Relaxed structures: R-3m Bi4Te3(10-14) on R-3m Sb2Te3(0001)

1 cell of Bi4Te3(10-14) on 4 of Sb2Te3(0001), with [1-210] along [1-210]; the film is strained by −1.9% and −3.9% in the plane and +1.1% along its normal. The learned potential PET-MAD placed the film on the substrate, for up to three pairs of terminations. DFT then relaxed up to 6 Å on each side of the interface, with the rest of the substrate held and the rest of the film rigid, and the same atoms of each slab alone.

The interface (28 Bi, 24 Sb and 57 Te atoms), relaxed in r2SCAN+rVV10:
109
Lattice="4.2821 0 0 0 14.8335 0 0 0 69.12" pbc="T T F"
Te 0.005 0 6.964
Te 2.146 3.709 6.964
Te 0.005 7.417 6.964
Te 2.146 11.125 6.964
Sb 2.145 1.239 8.655
Sb 0.004 4.948 8.655
Sb 2.145 8.656 8.655
Sb 0.004 12.364 8.655
Te 0.002 2.474 10.627
Te 2.143 6.183 10.627
Te 0.002 9.891 10.627
Te 2.143 13.6 10.627
Sb 0 0 12.595
Sb 2.141 3.708 12.595
Sb 0 7.417 12.595
Sb 2.141 11.125 12.595
Te 2.141 1.236 14.296
Te 0 4.944 14.296
Te 2.141 8.653 14.296
Te 0 12.361 14.296
Te 0 2.472 17.325
Te 2.141 6.181 17.325
Te 0 9.889 17.325
Te 2.141 13.597 17.325
Sb 0 0 19.026
Sb 2.141 3.708 19.026
Sb 0 7.417 19.026
Sb 2.141 11.125 19.026
Te 2.141 1.236 21
Te 0 4.944 21
Te 2.141 8.653 21
Te 0 12.361 21
Sb 0 2.472 22.974
Sb 2.141 6.181 22.974
Sb 0 9.889 22.974
Sb 2.141 13.597 22.974
Te 0 0 24.675
Te 2.141 3.708 24.675
Te 0 7.417 24.675
Te 2.141 11.125 24.675
Te 2.141 1.236 27.704
Te 0 4.944 27.704
Te 2.141 8.653 27.704
Te 0 12.361 27.704
Sb 0 2.472 29.405
Sb 2.141 6.181 29.405
Sb 0 9.889 29.405
Sb 2.141 13.597 29.405
Te 2.14 11.063 31.344
Te 2.14 3.757 31.415
Te 4.281 7.4 31.396
Te 4.282 14.817 31.385
Sb 2.14 1.276 33.27
Sb 4.28 12.344 33.297
Sb 4.281 4.945 33.434
Sb 2.138 8.629 33.462
Te 2.139 13.626 34.898
Te 4.281 2.426 35.063
Te 2.14 6.176 35.168
Te 4.28 9.899 35.236
Bi 2.134 11.328 37.421
Te 4.275 13.755 37.787
Bi 2.132 1.056 38.302
Te 4.271 3.505 38.776
Bi 2.13 5.77 39.318
Te 4.271 7.868 39.953
Bi 2.13 10.542 40.331
Bi 4.271 12.619 40.923
Te 2.13 0.541 41.204
Bi 4.271 2.686 41.764
Te 2.13 5.006 42.292
Bi 4.271 7.358 42.986
Te 2.13 9.422 43.664
Bi 4.271 12.14 43.927
Bi 2.13 14.142 44.633
Te 4.271 2.024 44.897
Bi 2.133 4.088 45.565
Te 4.271 6.366 46.114
Bi 2.13 8.644 46.652
Te 4.271 10.709 47.33
Bi 2.13 13.426 47.593
Bi 4.271 0.595 48.299
Te 2.13 3.31 48.563
Bi 4.274 5.374 49.231
Te 2.13 7.652 49.78
Bi 4.271 9.93 50.318
Te 2.13 11.995 50.996
Bi 4.271 14.713 51.259
Bi 2.13 1.881 51.965
Te 4.271 4.596 52.228
Bi 2.133 6.66 52.897
Te 4.271 8.939 53.446
Bi 2.13 11.216 53.984
Te 4.271 13.281 54.662
Bi 2.13 1.165 54.925
Bi 4.271 3.167 55.631
Te 2.13 5.882 55.894
Bi 4.274 7.947 56.563
Te 2.131 10.31 57.14
Bi 4.266 12.636 57.69
Te 2.127 14.797 58.206
Bi 4.264 2.629 58.59
Bi 2.124 4.664 59.273
Te 4.262 7.492 59.656
Bi 2.113 9.564 60.154
Te 4.265 12.034 60.877
Bi 2.116 14.236 61.102
Te 4.256 1.671 62.23
Bi 2.108 3.78 62.162

The strained slab of R-3m Bi4Te3(10-14) alone (28 Bi and 21 Te atoms), relaxed in r2SCAN+rVV10:
49
Lattice="4.2821 0 0 0 14.8335 0 0 0 38.4" pbc="T T F"
Bi 2.121 11.385 6.786
Te 4.265 13.576 6.838
Bi 2.123 0.933 7.838
Te 4.267 3.216 8.084
Bi 2.125 5.58 8.891
Te 4.267 7.692 9.301
Bi 2.126 10.539 9.674
Bi 4.267 12.57 10.367
Te 2.126 0.394 10.725
Bi 4.267 2.537 11.262
Te 2.127 4.877 11.823
Bi 4.267 7.246 12.406
Te 2.127 9.31 13.085
Bi 4.268 12.028 13.347
Bi 2.127 14.03 14.054
Te 4.267 1.912 14.317
Bi 2.129 3.976 14.986
Te 4.268 6.254 15.534
Bi 2.126 8.532 16.072
Te 4.268 10.597 16.751
Bi 2.127 13.315 17.013
Bi 4.268 0.483 17.72
Te 2.126 3.198 17.983
Bi 4.271 5.262 18.652
Te 2.127 7.54 19.2
Bi 4.267 9.818 19.738
Te 2.127 11.883 20.416
Bi 4.268 14.601 20.679
Bi 2.127 1.769 21.385
Te 4.267 4.484 21.649
Bi 2.129 6.549 22.317
Te 4.268 8.827 22.866
Bi 2.126 11.105 23.404
Te 4.268 13.169 24.082
Bi 2.127 1.054 24.345
Bi 4.268 3.055 25.051
Te 2.126 5.771 25.315
Bi 4.271 7.835 25.983
Te 2.127 10.198 26.561
Bi 4.263 12.525 27.11
Te 2.124 14.685 27.626
Bi 4.261 2.517 28.01
Bi 2.12 4.552 28.693
Te 4.258 7.38 29.077
Bi 2.109 9.452 29.574
Te 4.262 11.922 30.298
Bi 2.113 14.124 30.522
Bi 2.105 3.668 31.582
Te 4.253 1.56 31.65
